Relaxed structures from a DFT study of these cases:
- tetrakis(dimethylamido)molybdenum adsorbed on a full inhibitor layer of acetylacetone (enol) (bound by Hacac + NH2* → C5H7O2* + NH3; 3.4 per nm²) on amorphous Si3N4 with 4.3 NH2 and 4.3 NH per nm²
- the reaction [C5H7O2]* + Mo(NMe2)4 → NMe2* + [C5H7O2]Mo(NMe2)3 (Mo(NMe2)4 = tetrakis(dimethylamido)molybdenum) at a full inhibitor layer of acetylacetone (enol) (bound by Hacac + NH2* → C5H7O2* + NH3; 3.4 per nm²) on amorphous Si3N4 with 4.3 NH2 and 4.3 NH per nm²
- the reaction N-H* + Mo(NMe2)4 → N-Mo(NMe2)3* + HNMe2 (Mo(NMe2)4 = tetrakis(dimethylamido)molybdenum) at a full inhibitor layer of acetylacetone (enol) (bound by Hacac + NH2* → C5H7O2* + NH3; 3.4 per nm²) on amorphous Si3N4 with 4.3 NH2 and 4.3 NH per nm²
- tetrakis(dimethylamido)molybdenum adsorbed on a full inhibitor layer of acetylacetone (enol) (bound by Hacac + NH2* → C5H7O2* + NH3; 3.4 per nm²), less one molecule per cell, on amorphous Si3N4 with 4.3 NH2 and 4.3 NH per nm²
- the reaction N-H* + Mo(NMe2)4 → N-Mo(NMe2)3* + HNMe2 (Mo(NMe2)4 = tetrakis(dimethylamido)molybdenum) at a full inhibitor layer of acetylacetone (enol) (bound by Hacac + NH2* → C5H7O2* + NH3; 3.4 per nm²), less one molecule per cell, on amorphous Si3N4 with 4.3 NH2 and 4.3 NH per nm²
- the reaction [C5H7O2]* + Mo(NMe2)4 → NMe2* + [C5H7O2]Mo(NMe2)3 (Mo(NMe2)4 = tetrakis(dimethylamido)molybdenum) at a full inhibitor layer of acetylacetone (enol) (bound by Hacac + NH2* → C5H7O2* + NH3; 3.4 per nm²), less one molecule per cell, on amorphous Si3N4 with 4.3 NH2 and 4.3 NH per nm²

They can include metastable forms and reference structures, such as a clean host or a free molecule. Learned potentials proposed many of the starting structures, and made any amorphous part.

A slab (C23H67MoN47O6Si31), relaxed in r2SCAN+rVV10 with the first 39 atoms held:
175
Lattice="10.7284 0 0 0.5929 10.8538 0 0 0 30" pbc="T T F"
H 2.188 4.547 6
H 5.754 2.33 6.18
H 10.494 4.261 6.169
H 3.997 7.335 6.398
H 6.981 8.052 6.418
H 3.483 2.948 6.589
H 6.258 10.457 6.727
H 5.228 4.859 6.786
Si 1.007 4.577 6.898
H 1.956 8.568 7.009
H 10.335 1.802 7.178
N 3.734 6.919 7.282
Si 5.192 1.868 7.478
N 3.711 2.662 7.536
N 8.811 6.255 7.483
H 2.967 10.382 7.474
N 5.474 0.144 7.553
H 8.732 0.884 7.606
H 11.187 8.916 7.608
N 0.959 6.191 7.706
Si 7.428 7.49 7.714
N 8.138 0.096 7.828
Si 4.791 5.75 7.882
Si 2.231 7.385 7.867
N 10.335 8.554 8.019
N 1.193 3.546 8.275
Si 10.277 6.88 8.401
N 3.258 10.443 8.433
Si 10.619 2.415 8.501
N 6.178 6.616 8.522
Si 6.697 0.455 8.707
N 6.376 2.136 8.839
Si 2.889 3.427 8.774
Si 9.291 9.658 8.783
Si 8.696 4.95 8.914
N 7.897 8.588 8.904
N 9.094 3.269 8.985
N 3.942 4.813 9.137
N 2.371 7.853 9.543
N 0.548 1.138 9.547
Si 2.266 0.796 9.614
Si 3.49 9.261 9.63
Si 7.498 3.025 9.845
N 9.782 5.976 9.791
N 7.274 4.739 9.893
N 3.068 2.27 10.008
N 4.985 8.624 10.002
Si 6.642 8.923 10.037
Si 6.426 6.197 10.217
N 7.106 10.534 10.336
N 9.65 10.539 10.299
Si 3.937 5.088 10.829
N 3.432 10.561 10.804
Si 10.532 0.271 10.88
Si 1.97 7.075 11.104
N 7.038 7.59 11.102
N 2.317 5.345 11.315
N 5.017 6.285 11.251
Si 10.019 5.765 11.45
N 7.79 2.456 11.461
Si 8.435 10.357 11.499
Si 3.663 2.448 11.629
N 4.648 3.787 11.605
Si 4.72 7.949 11.623
N 0.977 9.689 11.595
N 0.386 7.056 11.743
N 10.504 4.125 11.801
N 3.047 7.997 12.138
N 4.741 1.266 12.236
N 10.496 1.367 12.241
Si 9.427 2.77 12.296
Si 1.42 4.236 12.329
N 8.983 8.873 12.317
Si 4.383 10.708 12.259
Si 10.653 8.581 12.408
H 5.132 3.983 12.479
N 8.701 6.029 12.534
Si 7.954 7.537 12.516
Si 6.462 1.753 12.555
N 2.218 2.717 12.601
N 5.266 9.281 12.591
Si 2.147 9.368 12.834
N 7.39 0.37 12.894
Si 1.267 1.379 13.203
N 2.942 10.839 13.308
H 8.897 5.615 13.441
H 5.803 9.289 13.451
H 7.791 10.648 13.707
N 6.21 2.853 13.846
H 3.661 6.125 13.767
N 9.063 3.13 13.942
O 1.197 4.914 13.859
N 0.876 8.793 13.857
O 7.164 7.819 13.957
H 7.083 3.222 14.22
H 6.32 5.317 14.164
H 3.78 4.462 14.349
H 9.682 3.815 14.37
H 9.05 2.312 14.539
H 5.604 2.498 14.575
C 3.416 5.461 14.603
H 0.999 8.069 14.553
O 0.691 1.637 14.72
C 1.943 5.461 14.799
H 10.295 10.852 14.93
C 6.595 7.245 15.011
C 6.67 5.769 15.094
H 7.712 5.47 15.235
O 6.302 10.213 15.158
O 9.805 5.759 15.348
H 3.328 1.53 15.428
H 3.924 5.826 15.492
H 8.296 0.769 15.711
H 2.654 3.122 15.79
C 9.134 0.072 15.851
C 1.253 1.529 15.949
H 6.083 5.384 15.925
C 1.364 6.038 15.894
C 5.986 8.001 15.971
C 5.859 9.443 16.015
C 2.634 2.069 16.084
C 10.672 6.211 16.101
H 9.258 9.957 16.052
H 2.032 6.466 16.631
H 5.557 7.451 16.799
H 4.024 10.079 16.876
C 9.95 0.483 17.036
C 0.537 1.035 16.996
H 2.986 1.986 17.111
H 10.537 8.101 17.084
H 9.887 3.486 17.199
C 5.077 10.006 17.177
C 10.272 7.058 17.285
H 4.837 0.158 17.398
H 9.196 6.995 17.444
H 8.421 2.528 17.528
C 9.102 3.271 17.942
H 1.009 1.132 17.969
H 8.537 4.205 18.086
H 5.132 9.382 18.069
O 9.368 0.342 18.17
H 10.807 6.758 18.189
H 7.773 9.775 18.618
H 0.675 9.454 18.781
H 0.651 4 19.002
H 2.37 9.94 18.979
N 9.647 2.825 19.21
H 9.104 9.077 19.548
C 1.429 9.732 19.512
C 8.17 9.632 19.636
H 6.004 0.984 19.692
C 10.563 3.825 19.723
H 10.068 4.796 19.887
Mo 9.471 1.053 20.09
H 1.614 8.872 20.172
H 7.455 9.018 20.201
N 0.396 0.016 20.294
N 7.794 0.033 20.319
C 6.554 0.719 20.61
H 2.36 0.711 20.665
H 0.278 3.508 20.668
H 5.889 0.088 21.216
C 1.449 0.425 21.212
H 6.747 1.64 21.162
H 8.632 3.739 21.411
H 1.134 1.27 21.82
N 9.335 1.824 21.9
H 2.316 10.45 21.881
C 8.849 3.134 22.288
H 10.455 10.851 22.788
H 7.93 3.051 22.887
H 9.582 3.666 22.913
C 9.439 0.963 23.064
H 8.448 0.785 23.505
H 10.069 1.414 23.845

A slab (C15H43N43O6Si31), relaxed in r2SCAN+rVV10 with the first 39 atoms held:
138
Lattice="10.7284 0 0 0.5929 10.8538 0 0 0 27.5" pbc="T T F"
H 2.188 4.547 6
H 5.754 2.33 6.18
H 10.494 4.261 6.169
H 3.997 7.335 6.398
H 6.981 8.052 6.417
H 3.483 2.948 6.589
H 6.258 10.457 6.727
H 5.228 4.859 6.786
Si 1.007 4.577 6.898
H 1.956 8.568 7.009
H 10.335 1.802 7.178
N 3.734 6.919 7.282
Si 5.192 1.868 7.478
N 3.711 2.662 7.536
N 8.811 6.255 7.483
H 2.967 10.382 7.474
N 5.474 0.144 7.553
H 8.732 0.884 7.605
H 11.187 8.916 7.608
N 0.959 6.191 7.706
Si 7.428 7.49 7.714
N 8.138 0.096 7.828
Si 4.791 5.75 7.882
Si 2.231 7.385 7.867
N 10.335 8.554 8.019
N 1.193 3.546 8.275
Si 10.277 6.88 8.401
N 3.258 10.443 8.433
Si 10.619 2.415 8.501
N 6.178 6.616 8.522
Si 6.697 0.455 8.707
N 6.376 2.136 8.839
Si 2.889 3.427 8.774
Si 9.291 9.658 8.783
Si 8.696 4.95 8.914
N 7.897 8.588 8.904
N 9.094 3.269 8.985
N 3.942 4.813 9.137
N 2.371 7.853 9.543
N 0.548 1.137 9.548
Si 2.267 0.796 9.614
Si 3.491 9.261 9.63
Si 7.498 3.025 9.842
N 9.782 5.976 9.791
N 7.274 4.739 9.893
N 3.068 2.27 10.009
N 4.985 8.624 10.003
Si 6.643 8.921 10.038
Si 6.426 6.197 10.217
N 7.106 10.533 10.337
N 9.651 10.539 10.299
Si 3.935 5.09 10.829
N 3.432 10.56 10.803
Si 10.535 0.267 10.88
Si 1.968 7.076 11.104
N 7.041 7.587 11.098
N 2.314 5.346 11.313
N 5.016 6.285 11.252
Si 10.018 5.765 11.45
N 7.792 2.454 11.456
Si 8.435 10.357 11.499
Si 3.66 2.449 11.631
N 4.644 3.789 11.607
Si 4.716 7.949 11.625
N 0.979 9.685 11.594
N 0.385 7.056 11.742
N 10.501 4.122 11.796
N 3.045 7.998 12.138
N 4.739 1.267 12.238
N 10.498 1.362 12.243
Si 9.427 2.768 12.289
Si 1.416 4.241 12.332
N 8.982 8.874 12.314
Si 4.382 10.707 12.257
Si 10.652 8.581 12.408
H 5.127 3.984 12.482
N 8.705 6.029 12.539
Si 7.955 7.536 12.513
Si 6.462 1.754 12.552
N 2.214 2.72 12.603
N 5.263 9.28 12.593
Si 2.145 9.367 12.838
N 7.393 0.373 12.894
Si 1.265 1.38 13.198
N 2.94 10.842 13.304
H 8.918 5.629 13.45
H 5.801 9.288 13.453
H 7.784 10.651 13.706
N 6.21 2.861 13.836
H 3.598 6.17 13.794
N 9.062 3.096 13.935
O 1.178 4.916 13.854
N 0.87 8.8 13.859
O 7.168 7.824 13.951
H 6.276 5.34 14.116
H 7.083 3.235 14.203
H 9.66 3.777 14.394
H 3.769 4.518 14.393
H 9.012 2.265 14.511
H 5.611 2.509 14.572
C 3.37 5.508 14.635
H 0.971 8.104 14.586
O 0.732 1.616 14.753
C 1.897 5.452 14.825
H 10.2 10.849 14.925
C 6.58 7.25 14.995
C 6.622 5.772 15.057
H 3.416 1.708 15.235
H 7.656 5.45 15.209
O 6.345 10.217 15.151
O 9.753 5.608 15.365
H 3.86 5.895 15.524
H 2.581 3.146 15.839
C 1.421 1.371 15.89
H 6.016 5.39 15.875
C 1.293 5.935 15.948
C 9.306 0.007 15.972
C 2.729 2.077 16.005
C 5.996 8.01 15.963
C 5.93 9.454 16.03
H 9.124 10.114 16.141
H 8.902 1 16.198
C 10.594 5.97 16.195
H 1.939 6.336 16.719
H 5.563 7.466 16.793
C 0.948 0.556 16.855
C 11.064 10.581 16.882
H 3.179 1.924 16.984
H 4.184 10.078 17.058
C 5.261 10.03 17.252
H 5.031 0.188 17.423
C 10.157 6.513 17.525
H 9.084 6.374 17.648
H 10.392 7.582 17.583
H 1.579 0.423 17.726
O 11.004 9.671 17.705
H 5.411 9.417 18.141
H 10.696 6.026 18.341

A slab (C15H43N43O6Si31), relaxed in r2SCAN+rVV10 with the first 39 atoms held:
138
Lattice="10.7284 0 0 0.5929 10.8538 0 0 0 27.5" pbc="T T F"
H 2.188 4.547 6
H 5.754 2.33 6.18
H 10.494 4.261 6.169
H 3.997 7.335 6.398
H 6.981 8.052 6.417
H 3.483 2.948 6.589
H 6.258 10.457 6.727
H 5.228 4.859 6.786
Si 1.007 4.577 6.898
H 1.956 8.568 7.009
H 10.335 1.802 7.178
N 3.734 6.919 7.282
Si 5.192 1.868 7.478
N 3.711 2.662 7.536
N 8.811 6.255 7.483
H 2.967 10.382 7.474
N 5.474 0.144 7.553
H 8.732 0.884 7.605
H 11.187 8.916 7.608
N 0.959 6.191 7.706
Si 7.428 7.49 7.714
N 8.138 0.096 7.828
Si 4.791 5.75 7.882
Si 2.231 7.385 7.867
N 10.335 8.554 8.019
N 1.193 3.546 8.275
Si 10.277 6.88 8.401
N 3.258 10.443 8.433
Si 10.619 2.415 8.501
N 6.178 6.616 8.522
Si 6.697 0.455 8.707
N 6.376 2.136 8.839
Si 2.889 3.427 8.774
Si 9.291 9.658 8.783
Si 8.696 4.95 8.914
N 7.897 8.588 8.904
N 9.094 3.269 8.985
N 3.942 4.813 9.137
N 2.371 7.853 9.543
N 0.536 1.125 9.546
Si 2.257 0.796 9.61
Si 3.486 9.263 9.633
Si 7.5 3.029 9.84
N 9.793 5.967 9.79
N 7.274 4.741 9.889
N 3.063 2.267 10.004
N 4.986 8.641 10.015
Si 6.646 8.922 10.042
Si 6.428 6.2 10.213
N 9.653 10.49 10.319
N 7.111 10.533 10.354
Si 3.938 5.092 10.826
N 3.42 10.567 10.804
Si 10.531 0.248 10.889
Si 1.965 7.07 11.106
N 7.052 7.587 11.092
N 5.016 6.291 11.238
N 2.317 5.34 11.313
N 7.798 2.468 11.451
Si 10.024 5.755 11.455
Si 8.432 10.319 11.526
Si 3.672 2.446 11.617
N 4.654 3.785 11.588
Si 4.701 7.949 11.623
N 0.974 9.683 11.646
N 11.109 7.051 11.745
N 10.518 4.121 11.807
N 3.038 7.984 12.141
N 4.751 1.264 12.227
N 10.506 1.361 12.235
Si 4.393 10.699 12.243
Si 9.439 2.764 12.291
Si 1.43 4.234 12.34
H 5.165 3.985 12.446
Si 10.658 8.561 12.444
N 8.977 8.847 12.387
Si 6.475 1.761 12.545
N 8.721 6.029 12.542
Si 7.926 7.515 12.526
N 2.228 2.707 12.596
N 5.283 9.273 12.597
N 7.368 0.354 12.889
Si 2.158 9.342 12.873
Si 1.279 1.368 13.182
H 8.528 5.315 13.234
N 2.955 10.829 13.315
H 5.275 9.043 13.592
H 7.645 0.058 13.816
N 6.231 2.881 13.818
H 3.732 5.987 13.777
N 9.059 3.135 13.919
O 1.251 4.882 13.894
O 6.984 7.575 13.926
N 0.89 8.752 13.897
H 3.855 4.257 14.12
H 7.088 3.282 14.195
H 9.694 3.775 14.394
H 8.966 2.313 14.516
H 5.579 2.607 14.539
C 3.547 5.221 14.533
H 1.038 8.009 14.567
O 0.719 1.655 14.718
C 2.101 5.167 14.87
H 9.304 6.968 15.016
O 4.357 8.182 15.019
H 9.255 8.736 15.115
C 7.345 7.808 15.187
H 4.156 5.446 15.406
H 3.192 1.027 15.547
C 8.803 7.812 15.493
O 8.981 0.609 15.593
C 1.135 1.329 15.933
O 10.063 4.93 15.966
H 2.775 2.668 16.062
C 1.66 5.395 16.142
C 4.997 8.199 16.071
C 2.568 1.607 16.235
C 6.43 8.051 16.173
C 9.628 0.397 16.615
C 0.306 5.272 16.635
H 8.974 7.755 16.565
C 0.278 0.796 16.844
H 2.421 5.66 16.865
H 6.848 8.165 17.166
H 3.207 8.579 17.181
H 2.821 1.353 17.262
C 4.263 8.403 17.38
H 8.554 10.239 17.504
H 0.689 0.582 17.824
C 9.574 10.508 17.769
H 4.684 9.248 17.93
H 4.378 7.522 18.018
H 10.146 9.609 18.012
C 10.856 5.59 18.107
H 0.512 6.588 18.336
H 9.803 5.525 18.372
H 8.977 0.28 18.665
H 0.699 4.881 18.713

A slab (C23H67MoN47O6Si31), relaxed in r2SCAN+rVV10 with the first 39 atoms held:
175
Lattice="10.7284 0 0 0.5929 10.8538 0 0 0 30" pbc="T T F"
H 2.188 4.547 6
H 5.754 2.33 6.18
H 10.494 4.261 6.169
H 3.997 7.335 6.398
H 6.981 8.052 6.417
H 3.483 2.948 6.589
H 6.258 10.457 6.727
H 5.228 4.859 6.786
Si 1.007 4.577 6.898
H 1.956 8.568 7.009
H 10.335 1.802 7.178
N 3.734 6.919 7.282
Si 5.192 1.868 7.478
N 3.711 2.662 7.536
N 8.811 6.255 7.483
H 2.967 10.382 7.474
N 5.474 0.144 7.553
H 8.732 0.884 7.606
H 11.187 8.916 7.608
N 0.959 6.191 7.706
Si 7.428 7.49 7.714
N 8.138 0.096 7.828
Si 4.791 5.75 7.882
Si 2.231 7.385 7.867
N 10.335 8.554 8.019
N 1.193 3.546 8.275
Si 10.277 6.88 8.401
N 3.258 10.443 8.433
Si 10.619 2.415 8.501
N 6.178 6.616 8.522
Si 6.697 0.455 8.707
N 6.376 2.136 8.839
Si 2.889 3.427 8.774
Si 9.291 9.658 8.783
Si 8.696 4.95 8.914
N 7.897 8.588 8.904
N 9.094 3.269 8.985
N 3.942 4.813 9.137
N 2.371 7.853 9.543
Si 2.276 0.805 9.613
N 0.558 1.156 9.559
Si 3.488 9.263 9.631
N 9.785 5.972 9.788
Si 7.491 3.019 9.879
N 7.276 4.738 9.904
N 3.073 2.286 10.022
N 4.99 8.635 9.994
Si 6.645 8.923 10.034
Si 6.425 6.196 10.214
N 7.105 10.532 10.339
N 9.652 10.575 10.289
Si 3.93 5.087 10.825
N 3.459 10.573 10.789
Si 10.541 0.282 10.884
Si 1.97 7.067 11.089
N 7.024 7.59 11.1
N 5.01 6.284 11.237
N 2.31 5.331 11.315
Si 10.024 5.757 11.449
N 7.768 2.468 11.524
N 1.002 9.679 11.528
Si 8.44 10.37 11.481
Si 3.673 2.443 11.645
N 4.651 3.795 11.633
Si 4.72 7.954 11.601
N 0.39 7.051 11.723
N 10.501 4.104 11.774
N 3.048 8.002 12.103
N 4.761 1.267 12.228
Si 4.41 10.701 12.238
N 10.501 1.356 12.281
Si 9.418 2.77 12.313
Si 1.401 4.223 12.326
N 8.999 8.871 12.266
Si 10.671 8.589 12.36
H 5.134 4.088 12.471
N 8.734 6.059 12.546
Si 7.959 7.554 12.497
N 2.216 2.709 12.628
N 5.283 9.268 12.599
Si 6.464 1.725 12.729
Si 2.159 9.375 12.797
N 7.441 0.349 12.912
Si 1.274 1.346 13.23
H 8.572 5.33 13.238
N 2.962 10.829 13.271
H 3.43 6.431 13.487
H 5.256 9.03 13.596
H 7.947 10.608 13.723
N 0.87 8.849 13.793
N 9.067 3.274 13.907
O 1.119 4.894 13.869
O 7.112 7.774 13.934
H 3.7 4.747 13.961
H 5.218 2.785 14.235
H 6.51 4.825 14.185
N 6.18 2.434 14.27
C 3.322 5.713 14.3
H 9.834 3.695 14.427
H 8.532 2.668 14.517
C 1.906 5.58 14.681
H 0.937 8.342 14.662
O 0.796 1.448 14.833
H 4.043 1.076 14.887
H 9.488 8.987 14.862
H 2.734 3.091 14.969
H 9.47 7.232 14.951
H 5.738 10.57 15.016
H 3.9 6.081 15.132
C 7.554 8.119 15.145
C 6.304 5.134 15.206
O 4.576 8.194 15.151
H 6.297 6.21 15.272
C 9.02 8.139 15.364
H 9.345 0.373 15.537
H 5.314 4.769 15.484
C 4.432 0.335 15.58
H 8.193 4.519 15.69
H 8.223 10.761 15.768
C 1.548 1.614 15.933
C 1.465 6.105 15.862
H 4.186 10.556 15.869
C 2.387 2.841 15.97
N 7.269 4.516 16.119
O 10.109 5.024 16.111
C 8.505 0.352 16.242
C 5.263 8.171 16.172
C 6.696 8.344 16.181
H 1.791 3.681 16.329
Mo 6.404 2.374 16.387
H 2.184 6.712 16.398
H 9.263 8.212 16.42
C 10.97 5.799 16.542
H 3.241 2.692 16.629
O 1.018 9.618 16.599
N 5.035 0.976 16.731
N 8.149 1.678 16.72
H 10.063 2.528 16.74
C 1.524 0.837 17.049
H 7.165 8.511 17.141
H 9.397 10.56 17.079
H 7.862 6.259 17.159
C 9.261 2.277 17.439
C 7.37 5.307 17.351
C 1.522 10.414 17.384
H 4.403 6.779 17.518
C 4.59 7.859 17.49
H 3.621 8.358 17.529
H 6.371 5.497 17.738
H 4.41 4.01 17.844
H 10.982 7.514 17.822
H 2.118 1.26 17.853
H 8.957 3.192 17.936
C 10.829 6.435 17.907
C 4.919 0.216 17.953
H 4.545 10.556 18.001
H 7.931 4.764 18.105
H 6.298 10.306 18.064
H 9.682 1.585 18.182
N 6.132 2.894 18.295
H 9.857 6.214 18.34
H 5.192 8.121 18.359
H 0.883 6.052 18.569
C 4.932 3.59 18.706
H 5.003 0.877 18.815
C 1.587 10.08 18.867
H 1.3 9.044 19.035
H 4.23 2.924 19.238
H 7.652 1.797 19.254
H 2.585 10.258 19.274
H 5.161 4.419 19.396
H 0.902 10.732 19.418
C 6.902 2.551 19.478
H 7.405 3.429 19.917
H 6.246 2.151 20.265

A slab (C21H60MoN46O6Si31), relaxed in r2SCAN+rVV10 with the first 39 atoms held:
165
Lattice="10.7284 0 0 0.5929 10.8538 0 0 0 30" pbc="T T F"
H 2.188 4.547 6
H 5.754 2.33 6.18
H 10.494 4.261 6.169
H 3.997 7.335 6.398
H 6.981 8.052 6.417
H 3.483 2.948 6.589
H 6.258 10.457 6.727
H 5.228 4.859 6.786
Si 1.007 4.577 6.898
H 1.956 8.568 7.009
H 10.335 1.802 7.178
N 3.734 6.919 7.282
Si 5.192 1.868 7.478
N 3.711 2.662 7.536
N 8.811 6.255 7.483
H 2.967 10.382 7.474
N 5.474 0.144 7.553
H 8.732 0.884 7.606
H 11.187 8.916 7.608
N 0.959 6.191 7.706
Si 7.428 7.49 7.714
N 8.138 0.096 7.828
Si 4.791 5.75 7.882
Si 2.231 7.385 7.867
N 10.335 8.554 8.019
N 1.193 3.546 8.275
Si 10.277 6.88 8.401
N 3.258 10.443 8.433
Si 10.619 2.415 8.501
N 6.178 6.616 8.522
Si 6.697 0.455 8.707
N 6.376 2.136 8.839
Si 2.889 3.427 8.774
Si 9.291 9.658 8.783
Si 8.696 4.95 8.914
N 7.897 8.588 8.904
N 9.094 3.269 8.985
N 3.942 4.813 9.137
N 2.371 7.853 9.543
Si 2.258 0.8 9.612
N 0.538 1.139 9.556
Si 3.482 9.263 9.631
N 9.796 5.959 9.791
Si 7.502 3.025 9.857
N 7.274 4.738 9.895
N 3.05 2.281 10.02
N 4.985 8.641 10.004
Si 6.643 8.92 10.034
Si 6.425 6.197 10.211
N 7.102 10.531 10.341
N 9.646 10.533 10.313
Si 3.927 5.094 10.82
N 3.429 10.568 10.793
Si 10.533 0.265 10.895
Si 1.959 7.077 11.102
N 7.04 7.586 11.086
N 5.011 6.29 11.23
N 2.307 5.341 11.3
N 7.799 2.481 11.492
Si 10.026 5.762 11.462
Si 8.422 10.364 11.504
Si 3.656 2.443 11.637
N 4.637 3.791 11.611
Si 4.705 7.953 11.61
N 0.984 9.68 11.592
N 11.099 7.07 11.73
N 10.523 4.13 11.846
N 3.04 7.991 12.13
N 4.755 1.263 12.201
Si 4.402 10.699 12.228
N 10.5 1.358 12.271
Si 9.443 2.775 12.333
H 5.151 4.051 12.444
Si 1.441 4.245 12.359
Si 10.643 8.589 12.417
N 8.953 8.876 12.36
N 8.725 6.049 12.548
Si 7.919 7.529 12.517
Si 6.471 1.805 12.617
N 2.213 2.699 12.649
N 5.293 9.272 12.597
N 7.413 0.409 12.905
Si 2.153 9.354 12.851
Si 1.269 1.328 13.229
H 8.487 5.314 13.206
N 2.976 10.82 13.294
H 3.843 6.123 13.467
H 5.214 9.033 13.591
H 7.816 10.641 13.678
N 0.859 8.821 13.846
O 1.339 4.977 13.877
O 6.973 7.591 13.917
N 6.1 2.742 14.013
N 9.085 3.201 13.956
H 3.903 4.455 14.04
H 5.08 2.692 14.076
C 3.653 5.478 14.322
H 9.766 3.787 14.436
H 8.807 2.457 14.59
C 2.224 5.515 14.707
H 0.927 8.287 14.698
O 0.704 1.319 14.816
H 4.847 0.614 14.98
H 9.309 8.648 14.991
H 4.298 5.789 15.135
H 9.244 6.887 15.102
O 4.342 8.303 15.065
H 2.921 2.729 15.199
C 7.341 7.848 15.174
C 8.796 7.811 15.477
H 7.45 0.037 15.56
H 9.216 0.189 15.611
H 1.506 3.564 15.833
C 1.827 6.01 15.914
C 1.368 1.497 15.959
C 2.183 2.731 16.005
Mo 6.621 2.671 15.984
C 4.739 0.484 16.059
O 10.439 4.981 16.071
C 5.004 8.287 16.103
C 8.297 0.315 16.194
C 6.44 8.129 16.163
H 3.687 0.254 16.256
H 5.932 10.47 16.356
C 0.56 5.746 16.542
H 2.582 6.52 16.496
H 8.983 7.889 16.545
N 8.113 1.674 16.679
O 0.685 9.549 16.67
N 5.167 1.68 16.764
H 2.696 2.855 16.954
N 6.516 4.292 17.012
H 8.554 4.814 16.968
H 8.918 10.452 17.025
C 1.264 0.739 17.087
H 5.097 5.846 17.133
H 6.879 8.267 17.144
H 4.419 4.211 17.191
H 7.454 6.164 17.291
H 3.235 8.599 17.26
C 4.302 8.473 17.435
C 1.196 10.353 17.44
C 5.258 4.83 17.508
C 7.631 5.1 17.469
H 9.922 2.087 17.685
H 11.046 7.496 17.722
H 1.789 1.183 17.925
C 8.853 1.965 17.892
C 11.07 6.413 17.879
H 4.692 9.357 17.946
H 4.477 7.622 18.097
C 4.944 1.552 18.193
H 8.491 2.885 18.346
H 10.141 6.072 18.331
H 3.881 1.391 18.423
H 5.497 0.692 18.602
H 8.743 1.148 18.62
H 5.26 4.888 18.608
H 7.766 4.975 18.556
H 1.178 6.206 18.551
H 5.282 2.447 18.715
C 1.213 10.073 18.936
H 0.617 9.192 19.163
H 2.242 9.905 19.27
H 0.242 0.078 19.494
